Relaxed crystal structures

Y2FeSn4 (Amm2), relaxed in r2SCAN:
{"group": "Amm2", "cell": {"a": 4.497, "b": 4.501, "c": 16.914}, "sites": [["Y", "2a", 0, 0, 0.113], ["Y", "2b", 0.5, 0, 0.9042], ["Fe", "2a", 0, 0, 0.3157], ["Sn", "2a", 0, 0, 0.4631], ["Sn", "2b", 0.5, 0, 0.5772], ["Sn", "2a", 0, 0, 0.7481], ["Sn", "2b", 0.5, 0, 0.2507]]}

Fe3Sn6Sb (C2/m), relaxed in r2SCAN:
{"group": "C2/m", "cell": {"a": 9.56, "b": 13.316, "c": 8.076, "beta": 125.07}, "sites": [["Fe", "4i", 0.155, 0, 0.4894], ["Fe", "8j", 0.1838, 0.3173, 0.8648], ["Sn", "4g", 0, 0.2494, 0], ["Sn", "4i", 0.4911, 0, 0.1696], ["Sn", "8j", 0.1275, 0.1193, 0.7391], ["Sn", "8j", 0.1531, 0.3364, 0.4834], ["Sb", "4i", 0.1753, 0, 0.1796]]}
